Relaxed structures: Cmcm Nb2B3(010) on R-3m KLaO2(10-11)

9 cells of Nb2B3(010) on 4 of KLaO2(10-11), with [10-2] along [1-210]; the film is strained by +4.9% and −4.8% in the plane and +0.3% along its normal. The learned potential PET-MAD placed the film on the substrate, for up to three pairs of terminations. DFT then relaxed up to 6 Å on each side of the interface, with the rest of the substrate held and the rest of the film rigid, and the same atoms of each slab alone.

The interface (108 B, 24 K, 24 La, 72 Nb and 48 O atoms), relaxed in r2SCAN+rVV10:
276
Lattice="-7.4066 0 0 3.7033 -12.5153 0 0 0 51.2" pbc="T T F"
K -1.908 -9.24 6.64
K -3.76 -2.982 6.64
O -3.618 -7.412 7.445
O -5.469 -1.155 7.445
O -0.098 -7.486 7.49
O -1.949 -1.228 7.49
La 0.017 -12.38 8.145
La 1.833 -6.361 8.096
La -1.834 -6.123 8.145
La -0.018 -0.103 8.096
O -1.892 -10.985 8.917
O -3.744 -4.727 8.917
O 1.908 -11.078 9.005
O 0.056 -4.82 9.005
K -3.73 -9.053 9.622
K -5.582 -2.795 9.622
K 0.022 -9.031 9.67
K -1.829 -2.774 9.67
O 1.871 -6.99 10.358
O -1.865 -6.918 10.376
O -3.717 -0.66 10.376
O 0.019 -0.732 10.358
La -1.861 -11.825 11.209
La 1.858 -11.846 11.23
La -3.713 -5.568 11.209
La 0.007 -5.589 11.23
O -3.703 -10.489 12.077
O 0 -10.489 12.077
O -5.555 -4.231 12.077
O -1.852 -4.231 12.077
K -1.852 -8.449 12.809
K 1.852 -8.449 12.809
K -3.703 -2.192 12.809
K 0 -2.192 12.809
O -3.703 -6.41 13.54
O 0 -6.41 13.54
O -5.555 -0.152 13.54
O -1.852 -0.152 13.54
La -3.703 -11.304 14.389
La 0 -11.304 14.389
La -5.555 -5.046 14.389
La -1.852 -5.046 14.389
O -1.852 -9.941 15.237
O 1.852 -9.941 15.237
O -3.703 -3.683 15.237
O 0 -3.683 15.237
K -3.703 -7.901 15.969
K 0 -7.901 15.969
K -5.555 -1.644 15.969
K -1.852 -1.644 15.969
O -3.703 -12.12 16.7
O 0 -12.12 16.7
O -5.555 -5.862 16.7
O -1.852 -5.862 16.7
La -1.852 -10.756 17.549
La 1.852 -10.756 17.549
La -3.703 -4.499 17.549
La 0 -4.499 17.549
O -3.703 -9.393 18.397
O 0 -9.393 18.397
O -5.555 -3.135 18.397
O -1.852 -3.135 18.397
K -1.852 -7.353 19.129
K 1.852 -7.353 19.129
K -3.703 -1.096 19.129
K 0 -1.096 19.129
O -0.028 -5.291 19.835
O -1.855 -11.631 19.899
O 1.939 -11.577 19.872
O -3.765 -5.326 19.858
La 0.028 -10.251 20.744
La -3.6 -10.189 20.73
La -5.585 -3.932 20.735
La -1.953 -3.932 20.763
O -1.751 -8.823 21.383
O -3.759 -2.536 21.453
O 1.874 -8.911 21.7
O -0.095 -2.712 21.827
K -3.727 -7.004 21.852
K 0.061 -6.889 21.898
K -5.665 -0.738 22.056
K -1.58 -0.444 22.234
O -5.743 -5.143 22.802
O 0.19 -11.304 22.929
O -2.022 -5.154 22.905
O -3.564 -10.901 23.068
La 2.059 -9.621 23.942
La -0.191 -3.852 23.992
K -3.546 -1.704 24.094
K -1.664 -7.492 24.203
La -1.505 -10.896 24.334
La -4.055 -5.036 24.285
O -4.276 -7.472 24.792
O -5.45 -3.226 24.97
O -0.053 -9.387 25.296
O -2.011 -3.285 25.351
Nb -4.347 -7.435 26.827
Nb -5.576 -3.206 26.924
Nb 1.228 -10.206 27.019
Nb -2.531 -4.527 27.015
Nb -1.235 -1.905 26.964
Nb -3.191 -11.618 27.055
Nb -1.334 -8.831 27.052
Nb 0.161 -6.005 27.09
Nb -4.013 -0.435 27.109
B -3.776 -9.496 27.744
B -2.093 -6.721 27.749
B -4.91 -5.309 27.707
B 1.958 -12.295 27.792
B -0.945 -10.916 27.835
B 0.848 -8.062 27.808
B -0.373 -3.901 27.819
B -6.261 -1.172 27.812
B -3.398 -2.529 27.853
B 2.232 -8.806 28.65
B -3.528 -6.028 28.627
B 0.548 -11.583 28.725
B -2.352 -10.178 28.672
B -0.653 -7.405 28.708
B 1.034 -4.622 28.674
B -1.892 -3.229 28.723
B -4.814 -1.84 28.725
B -0.278 -0.461 28.688
Nb -1.711 -12.274 29.64
Nb 2.83 -10.883 29.621
Nb -0.041 -9.493 29.632
Nb -2.934 -8.102 29.611
Nb 1.635 -6.698 29.61
Nb -1.28 -5.324 29.63
Nb -4.168 -3.942 29.617
Nb 0.353 -2.542 29.627
Nb -2.516 -1.149 29.643
B 0.56 -11.581 30.533
B -2.326 -10.182 30.518
B 2.219 -8.8 30.509
B -0.657 -7.402 30.518
B -3.543 -6.016 30.509
B 0.999 -4.627 30.516
B -1.895 -3.235 30.53
B -4.79 -1.846 30.532
B -0.26 -0.456 30.522
B 2.009 -12.27 31.433
B -0.875 -10.877 31.433
B -3.757 -9.492 31.423
B 0.783 -8.1 31.42
B -2.111 -6.715 31.422
B -4.977 -5.322 31.428
B -0.458 -3.935 31.431
B -3.343 -2.543 31.431
B -6.227 -1.148 31.435
Nb -3.135 -11.578 32.321
Nb 1.391 -10.188 32.321
Nb -1.489 -8.797 32.321
Nb -4.369 -7.407 32.321
Nb 0.157 -6.016 32.321
Nb -2.723 -4.625 32.321
Nb -5.604 -3.235 32.321
Nb -1.077 -1.844 32.321
Nb -3.958 -0.454 32.321
B 2.007 -12.275 33.23
B -0.874 -10.884 33.23
B -3.754 -9.493 33.23
B 0.772 -8.103 33.23
B -2.108 -6.712 33.23
B -4.988 -5.322 33.23
B -0.462 -3.931 33.23
B -3.343 -2.54 33.23
B -6.223 -1.15 33.23
B 0.566 -11.579 34.192
B -2.314 -10.189 34.192
B 2.212 -8.798 34.192
B -0.668 -7.407 34.192
B -3.548 -6.017 34.192
B 0.978 -4.626 34.192
B -1.902 -3.236 34.192
B -4.783 -1.845 34.192
B -0.256 -0.455 34.192
Nb -1.696 -12.275 34.934
Nb 2.83 -10.885 34.934
Nb -0.051 -9.494 34.934
Nb -2.931 -8.103 34.934
Nb 1.595 -6.713 34.934
Nb -1.285 -5.322 34.934
Nb -4.165 -3.932 34.934
Nb 0.361 -2.541 34.934
Nb -2.519 -1.151 34.934
Nb 0.567 -11.579 36.778
Nb -2.314 -10.189 36.778
Nb 2.212 -8.798 36.778
Nb -0.668 -7.408 36.778
Nb -3.548 -6.017 36.778
Nb 0.978 -4.627 36.778
Nb -1.902 -3.236 36.778
Nb -4.783 -1.845 36.778
Nb -0.256 -0.455 36.778
B -1.696 -12.274 37.521
B 2.831 -10.883 37.521
B -0.05 -9.493 37.521
B -2.93 -8.102 37.521
B 1.596 -6.712 37.521
B -1.284 -5.321 37.521
B -4.164 -3.931 37.521
B 0.362 -2.54 37.521
B -2.518 -1.149 37.521
B -3.136 -11.578 38.483
B 1.391 -10.188 38.483
B -1.49 -8.797 38.483
B -4.37 -7.407 38.483
B 0.156 -6.016 38.483
B -2.724 -4.625 38.483
B -5.604 -3.235 38.483
B -1.078 -1.844 38.483
B -3.959 -0.454 38.483
Nb 2.009 -12.274 39.39
Nb -0.871 -10.883 39.39
Nb -3.752 -9.492 39.39
Nb 0.774 -8.102 39.39
Nb -2.106 -6.711 39.39
Nb -4.986 -5.321 39.39
Nb -0.46 -3.93 39.39
Nb -3.34 -2.539 39.39
Nb -6.221 -1.149 39.39
B -3.137 -11.58 40.275
B 1.389 -10.189 40.275
B -1.492 -8.798 40.275
B -4.372 -7.408 40.275
B 0.154 -6.017 40.275
B -2.726 -4.627 40.275
B -5.606 -3.236 40.275
B -1.08 -1.845 40.275
B -3.96 -0.455 40.275
B -1.698 -12.275 41.167
B 2.829 -10.884 41.167
B -0.052 -9.493 41.167
B -2.932 -8.103 41.167
B 1.594 -6.712 41.167
B -1.286 -5.322 41.167
B -4.167 -3.931 41.167
B 0.36 -2.54 41.167
B -2.521 -1.15 41.167
Nb 0.566 -11.579 42.056
Nb -2.315 -10.188 42.056
Nb 2.212 -8.797 42.056
Nb -0.669 -7.407 42.056
Nb -3.549 -6.016 42.056
Nb 0.977 -4.626 42.056
Nb -1.903 -3.235 42.056
Nb -4.784 -1.844 42.056
Nb -0.257 -0.454 42.056
B -1.697 -12.276 42.967
B 2.829 -10.885 42.967
B -0.051 -9.495 42.967
B -2.931 -8.104 42.967
B 1.595 -6.713 42.967
B -1.286 -5.323 42.967
B -4.166 -3.932 42.967
B 0.36 -2.542 42.967
B -2.52 -1.151 42.967
B -3.14 -11.582 43.908
B 1.387 -10.192 43.908
B -1.494 -8.801 43.908
B -4.374 -7.41 43.908
B 0.152 -6.02 43.908
B -2.728 -4.629 43.908
B -5.608 -3.239 43.908
B -1.082 -1.848 43.908
B -3.962 -0.457 43.908
Nb 2.006 -12.276 44.618
Nb -0.875 -10.885 44.618
Nb -3.755 -9.495 44.618
Nb 0.771 -8.104 44.618
Nb -2.109 -6.714 44.618
Nb -4.99 -5.323 44.618
Nb -0.463 -3.932 44.618
Nb -3.344 -2.542 44.618
Nb -6.224 -1.151 44.618

The slab of R-3m KLaO2(10-11) alone (24 K, 24 La and 48 O atoms), relaxed in r2SCAN+rVV10:
96
Lattice="-7.4066 0 0 3.7033 -12.5153 0 0 0 32" pbc="T T F"
K -1.908 -9.24 6.675
K -3.76 -2.982 6.675
O -0.098 -7.486 7.525
O -3.618 -7.412 7.48
O -5.469 -1.155 7.48
O -1.949 -1.228 7.525
La 1.833 -6.361 8.131
La -0.018 -0.103 8.131
La 0.017 -12.38 8.18
La -1.834 -6.123 8.18
O 1.908 -11.078 9.04
O -1.892 -10.985 8.953
O 0.056 -4.82 9.04
O -3.744 -4.727 8.953
K -3.73 -9.053 9.657
K 0.022 -9.031 9.705
K -5.582 -2.795 9.657
K -1.829 -2.774 9.705
O 1.871 -6.99 10.393
O -1.865 -6.918 10.411
O -3.717 -0.66 10.411
O 0.019 -0.732 10.393
La -1.861 -11.825 11.244
La -3.713 -5.568 11.244
La 1.858 -11.846 11.265
La 0.007 -5.589 11.265
O -3.703 -10.489 12.112
O 0 -10.489 12.112
O -5.555 -4.231 12.112
O -1.852 -4.231 12.112
K -1.852 -8.449 12.844
K 1.852 -8.449 12.844
K -3.703 -2.192 12.844
K 0 -2.192 12.844
O -3.703 -6.41 13.575
O 0 -6.41 13.575
O -5.555 -0.152 13.575
O -1.852 -0.152 13.575
La -3.703 -11.304 14.424
La 0 -11.304 14.424
La -5.555 -5.046 14.424
La -1.852 -5.046 14.424
O -1.852 -9.941 15.272
O 1.852 -9.941 15.272
O -3.703 -3.683 15.272
O 0 -3.683 15.272
K -3.703 -7.901 16.004
K 0 -7.901 16.004
K -5.555 -1.644 16.004
K -1.852 -1.644 16.004
O -3.703 -12.12 16.735
O 0 -12.12 16.735
O -5.555 -5.862 16.735
O -1.852 -5.862 16.735
La -1.852 -10.756 17.584
La 1.852 -10.756 17.584
La -3.703 -4.499 17.584
La 0 -4.499 17.584
O -3.703 -9.393 18.432
O 0 -9.393 18.432
O -5.555 -3.135 18.432
O -1.852 -3.135 18.432
K -1.852 -7.353 19.164
K 1.852 -7.353 19.164
K -3.703 -1.096 19.164
K 0 -1.096 19.164
O -1.842 -11.58 19.901
O 1.843 -11.581 19.886
O -3.694 -5.322 19.901
O -0.008 -5.323 19.886
La -3.713 -10.223 20.74
La -5.564 -3.964 20.74
La 0.009 -10.239 20.757
La -1.842 -3.983 20.757
O -1.838 -8.899 21.616
O 1.836 -8.811 21.622
O -3.689 -2.641 21.616
O -0.016 -2.553 21.621
K -3.712 -6.791 22.309
K -5.564 -0.532 22.31
K 0.035 -6.749 22.372
K -1.822 -0.493 22.365
O -3.77 -10.974 22.975
O -5.621 -4.715 22.975
O 0.055 -11.075 23.092
O -1.796 -4.817 23.093
La -1.87 -9.714 23.828
La -3.721 -3.456 23.828
La 1.864 -9.441 23.868
La 0.012 -3.18 23.868
O -0.102 -8.396 24.549
O -3.591 -8.33 24.503
O -5.442 -2.07 24.503
O -1.954 -2.135 24.548
K -1.79 -6.601 25.313
K -3.641 -0.342 25.312

The strained slab of Cmcm Nb2B3(010) alone (108 B and 72 Nb atoms), relaxed in r2SCAN+rVV10:
180
Lattice="-7.4066 0 0 3.7033 -12.5153 0 0 0 30.72" pbc="T T F"
Nb -3.129 -11.556 6.558
Nb 1.398 -10.165 6.558
Nb -1.483 -8.775 6.558
Nb -4.364 -7.384 6.558
Nb 0.163 -5.993 6.558
Nb -2.717 -4.603 6.558
Nb -5.598 -3.212 6.558
Nb -1.072 -1.822 6.558
Nb -3.952 -0.431 6.558
B 2.014 -12.251 7.29
B -0.866 -10.86 7.29
B -3.746 -9.47 7.29
B 0.78 -8.079 7.29
B -2.1 -6.689 7.29
B -4.981 -5.298 7.29
B -0.454 -3.907 7.29
B -3.335 -2.517 7.29
B -6.215 -1.126 7.29
B 0.574 -11.556 8.178
B -2.306 -10.165 8.178
B 2.22 -8.774 8.178
B -0.66 -7.384 8.178
B -3.54 -5.993 8.178
B 0.986 -4.603 8.178
B -1.895 -3.212 8.178
B -4.775 -1.821 8.178
B -0.249 -0.431 8.178
Nb -1.689 -12.251 9.125
Nb 2.837 -10.86 9.125
Nb -0.043 -9.47 9.125
Nb -2.923 -8.079 9.125
Nb 1.603 -6.689 9.125
Nb -1.277 -5.298 9.125
Nb -4.158 -3.907 9.125
Nb 0.369 -2.517 9.125
Nb -2.512 -1.126 9.125
B 0.574 -11.556 10.027
B -2.306 -10.165 10.028
B 2.22 -8.774 10.027
B -0.66 -7.384 10.027
B -3.54 -5.993 10.027
B 0.986 -4.603 10.027
B -1.895 -3.212 10.027
B -4.775 -1.821 10.027
B -0.249 -0.431 10.027
B 2.014 -12.251 10.927
B -0.866 -10.86 10.927
B -3.746 -9.47 10.927
B 0.78 -8.079 10.927
B -2.1 -6.689 10.927
B -4.981 -5.298 10.927
B -0.454 -3.907 10.927
B -3.335 -2.517 10.927
B -6.215 -1.126 10.927
Nb -3.128 -11.556 11.825
Nb 1.398 -10.165 11.825
Nb -1.482 -8.774 11.825
Nb -4.363 -7.384 11.825
Nb 0.164 -5.993 11.825
Nb -2.717 -4.603 11.825
Nb -5.597 -3.212 11.825
Nb -1.071 -1.821 11.825
Nb -3.951 -0.431 11.825
B 2.013 -12.252 12.734
B -0.867 -10.861 12.734
B -3.748 -9.47 12.734
B 0.779 -8.08 12.734
B -2.102 -6.689 12.734
B -4.982 -5.299 12.734
B -0.456 -3.908 12.734
B -3.336 -2.518 12.734
B -6.216 -1.127 12.734
B 0.573 -11.556 13.697
B -2.307 -10.166 13.697
B 2.219 -8.775 13.697
B -0.661 -7.384 13.697
B -3.542 -5.994 13.697
B 0.985 -4.603 13.697
B -1.896 -3.213 13.697
B -4.776 -1.822 13.697
B -0.25 -0.432 13.697
Nb -1.69 -12.252 14.438
Nb 2.836 -10.862 14.438
Nb -0.044 -9.471 14.438
Nb -2.924 -8.081 14.438
Nb 1.602 -6.69 14.438
Nb -1.278 -5.299 14.438
Nb -4.159 -3.909 14.438
Nb 0.367 -2.518 14.438
Nb -2.513 -1.128 14.438
Nb 0.573 -11.557 16.282
Nb -2.307 -10.166 16.282
Nb 2.219 -8.775 16.282
Nb -0.661 -7.385 16.282
Nb -3.542 -5.994 16.282
Nb 0.985 -4.604 16.282
Nb -1.896 -3.213 16.282
Nb -4.776 -1.822 16.282
Nb -0.25 -0.432 16.282
B -1.689 -12.251 17.025
B 2.837 -10.861 17.025
B -0.043 -9.47 17.025
B -2.923 -8.079 17.025
B 1.603 -6.689 17.025
B -1.278 -5.298 17.025
B -4.158 -3.908 17.025
B 0.368 -2.517 17.025
B -2.512 -1.127 17.025
B -3.129 -11.556 17.987
B 1.397 -10.165 17.987
B -1.483 -8.774 17.987
B -4.364 -7.384 17.987
B 0.163 -5.993 17.987
B -2.718 -4.603 17.987
B -5.598 -3.212 17.987
B -1.072 -1.821 17.987
B -3.952 -0.431 17.987
Nb 2.015 -12.251 18.895
Nb -0.865 -10.86 18.895
Nb -3.745 -9.469 18.895
Nb 0.781 -8.079 18.895
Nb -2.099 -6.688 18.895
Nb -4.98 -5.298 18.895
Nb -0.454 -3.907 18.895
Nb -3.334 -2.517 18.895
Nb -6.214 -1.126 18.895
B -3.131 -11.557 19.78
B 1.395 -10.166 19.78
B -1.485 -8.775 19.78
B -4.365 -7.385 19.78
B 0.161 -5.994 19.78
B -2.719 -4.604 19.78
B -5.6 -3.213 19.78
B -1.073 -1.822 19.78
B -3.954 -0.432 19.78
B -1.691 -12.252 20.672
B 2.835 -10.861 20.672
B -0.045 -9.47 20.672
B -2.926 -8.08 20.672
B 1.601 -6.689 20.672
B -1.28 -5.299 20.672
B -4.16 -3.908 20.672
B 0.366 -2.518 20.672
B -2.514 -1.127 20.672
Nb 0.572 -11.556 21.56
Nb -2.308 -10.165 21.56
Nb 2.218 -8.774 21.56
Nb -0.662 -7.384 21.56
Nb -3.543 -5.993 21.56
Nb 0.984 -4.603 21.56
Nb -1.897 -3.212 21.56
Nb -4.777 -1.821 21.56
Nb -0.251 -0.431 21.56
B -1.691 -12.253 22.471
B 2.836 -10.862 22.471
B -0.045 -9.472 22.471
B -2.925 -8.081 22.471
B 1.601 -6.691 22.471
B -1.279 -5.3 22.471
B -4.159 -3.909 22.471
B 0.367 -2.519 22.471
B -2.513 -1.128 22.471
B -3.133 -11.559 23.413
B 1.393 -10.169 23.413
B -1.487 -8.778 23.413
B -4.367 -7.388 23.413
B 0.159 -5.997 23.413
B -2.722 -4.606 23.413
B -5.602 -3.216 23.413
B -1.076 -1.825 23.413
B -3.956 -0.434 23.413
Nb 2.012 -12.253 24.122
Nb -0.868 -10.863 24.122
Nb -3.749 -9.472 24.122
Nb 0.777 -8.081 24.122
Nb -2.103 -6.691 24.122
Nb -4.983 -5.3 24.122
Nb -0.457 -3.91 24.122
Nb -3.337 -2.519 24.122
Nb -6.218 -1.128 24.122
